Relaxed structures: Im-3m Li(110) on P213 CoSi(100)

9 cells of Li(110) on 4 of CoSi(100), with [1-1-1] along [010]; the film is strained by +2.9% and −3.0% in the plane and −0.5% along its normal. The learned potential PET-MAD placed the film on the substrate, for up to three pairs of terminations. DFT then relaxed up to 6 Å on each side of the interface, with the rest of the substrate held and the rest of the film rigid, and the same atoms of each slab alone.

The interface (Co48Li45Si48), relaxed in r2SCAN+rVV10:
141
Lattice="8.7518 0 0 0 8.7518 0 0 0 38.4" pbc="T T F"
Co 0.473 1.757 7.731
Co 4.849 1.757 7.731
Si 2.671 2.561 7.664
Si 7.047 2.561 7.664
Co 0.473 6.132 7.731
Co 4.849 6.132 7.731
Si 2.671 6.937 7.664
Si 7.047 6.937 7.664
Si 0.418 3.941 8.307
Si 4.794 3.941 8.307
Si 0.418 8.317 8.307
Si 4.794 8.317 8.307
Co 2.644 0.418 8.54
Co 7.02 0.418 8.54
Co 2.644 4.793 8.54
Co 7.02 4.793 8.54
Si 3.968 1.772 9.806
Si 8.344 1.772 9.806
Co 1.739 2.651 9.819
Co 6.115 2.651 9.819
Si 3.968 6.148 9.806
Si 8.344 6.148 9.806
Co 1.739 7.027 9.819
Co 6.115 7.027 9.819
Si 1.769 0.405 10.621
Si 6.145 0.405 10.621
Si 1.769 4.781 10.621
Si 6.145 4.781 10.621
Co 3.916 3.902 10.7
Co 8.292 3.902 10.7
Co 3.916 8.278 10.7
Co 8.292 8.278 10.7
Co 0.455 1.722 11.953
Co 4.831 1.722 11.953
Si 2.596 2.591 11.993
Si 6.972 2.591 11.993
Co 0.455 6.098 11.953
Co 4.831 6.098 11.953
Si 2.596 6.967 11.993
Si 6.972 6.967 11.993
Si 0.41 3.966 12.807
Si 4.786 3.966 12.807
Si 0.41 8.342 12.807
Si 4.786 8.342 12.807
Co 2.644 0.456 12.853
Co 7.019 0.456 12.853
Co 2.644 4.832 12.853
Co 7.019 4.832 12.853
Co 1.732 2.644 14.13
Co 6.108 2.644 14.13
Co 1.732 7.019 14.13
Co 6.108 7.019 14.13
Si 3.966 1.778 14.175
Si 8.342 1.778 14.175
Si 3.966 6.154 14.175
Si 8.342 6.154 14.175
Si 1.78 0.405 14.984
Si 6.152 0.405 14.99
Co 3.924 3.918 15.045
Co 8.295 3.918 15.045
Si 1.782 4.777 14.991
Si 6.156 4.782 14.989
Co 3.926 8.295 15.041
Co 8.296 8.293 15.036
Co 0.459 1.721 16.304
Co 4.843 1.72 16.321
Co 0.47 6.089 16.307
Co 4.841 6.087 16.316
Si 2.608 2.599 16.364
Si 6.975 2.599 16.384
Si 2.62 6.962 16.358
Si 6.979 6.971 16.369
Co 2.624 0.464 17.199
Co 6.996 0.455 17.208
Si 0.392 3.979 17.206
Si 4.79 3.958 17.198
Co 2.644 4.838 17.234
Co 6.999 4.834 17.217
Si 0.397 8.345 17.172
Si 4.762 8.341 17.215
Co 1.705 2.629 18.444
Co 1.728 7.001 18.431
Co 6.108 2.608 18.528
Co 6.085 6.994 18.476
Si 3.94 1.751 18.634
Si 8.329 1.772 18.606
Si 8.368 6.12 18.619
Si 3.925 6.15 18.73
Si 1.66 0.405 19.332
Co 3.894 3.897 19.31
Co 8.282 8.296 19.29
Si 6.13 0.354 19.383
Co 8.254 3.949 19.376
Si 1.724 4.76 19.398
Si 6.059 4.816 19.353
Co 3.826 8.347 19.357
Li 2.332 2.378 20.883
Li 1.747 7.174 20.933
Li 4.904 1.823 20.964
Li 7.675 6.475 21.002
Li 5.235 7.189 20.959
Li 8.161 1.424 21.095
Li 3.687 4.95 21.449
Li 6.505 3.825 21.523
Li 0.585 4.301 21.672
Li 3.474 8.711 22.901
Li 6.421 0.038 23.33
Li 0.59 8.681 23.437
Li 4.55 2.903 23.689
Li 5.485 5.827 23.713
Li 1.71 2.834 23.795
Li 7.573 2.837 23.805
Li 8.319 5.85 23.776
Li 2.476 5.879 23.776
Li 2.592 1.444 26.026
Li 5.509 1.444 26.026
Li 8.427 1.444 26.026
Li 0.647 4.361 26.026
Li 3.565 4.361 26.026
Li 6.482 4.361 26.026
Li 1.62 7.279 26.026
Li 4.537 7.279 26.026
Li 7.454 7.279 26.026
Li 1.625 2.901 28.432
Li 4.543 2.901 28.432
Li 7.46 2.901 28.432
Li 2.598 5.818 28.432
Li 5.515 5.818 28.432
Li 8.432 5.818 28.432
Li 0.653 8.735 28.432
Li 3.57 8.735 28.432
Li 6.487 8.735 28.432
Li 2.585 1.431 30.782
Li 5.503 1.431 30.782
Li 8.42 1.431 30.782
Li 0.641 4.348 30.782
Li 3.558 4.348 30.782
Li 6.475 4.348 30.782
Li 1.613 7.266 30.782
Li 4.53 7.266 30.782
Li 7.448 7.266 30.782

The strained slab of Im-3m Li(110) alone (Li45), relaxed in r2SCAN+rVV10:
45
Lattice="8.7518 0 0 0 8.7518 0 0 0 23.04" pbc="T T F"
Li 2.609 1.44 6.765
Li 5.526 1.44 6.765
Li 8.444 1.44 6.765
Li 0.664 4.357 6.765
Li 3.582 4.357 6.765
Li 6.499 4.357 6.765
Li 1.637 7.275 6.765
Li 4.554 7.275 6.765
Li 7.471 7.275 6.765
Li 1.635 2.894 9.117
Li 4.552 2.894 9.117
Li 7.469 2.894 9.117
Li 2.607 5.811 9.117
Li 5.525 5.811 9.117
Li 8.442 5.811 9.117
Li 0.662 8.729 9.117
Li 3.58 8.729 9.117
Li 6.497 8.729 9.117
Li 2.608 1.434 11.519
Li 5.526 1.434 11.519
Li 8.443 1.434 11.519
Li 0.663 4.351 11.519
Li 3.581 4.351 11.519
Li 6.498 4.351 11.519
Li 1.636 7.269 11.519
Li 4.553 7.269 11.519
Li 7.47 7.269 11.519
Li 1.641 2.891 13.925
Li 4.559 2.891 13.925
Li 7.476 2.891 13.925
Li 2.614 5.808 13.925
Li 5.531 5.808 13.925
Li 8.448 5.808 13.925
Li 0.669 8.726 13.925
Li 3.586 8.726 13.925
Li 6.503 8.726 13.925
Li 2.602 1.421 16.274
Li 5.519 1.421 16.274
Li 8.436 1.421 16.274
Li 0.657 4.339 16.274
Li 3.574 4.339 16.274
Li 6.491 4.339 16.274
Li 1.629 7.256 16.274
Li 4.546 7.256 16.274
Li 7.464 7.256 16.274
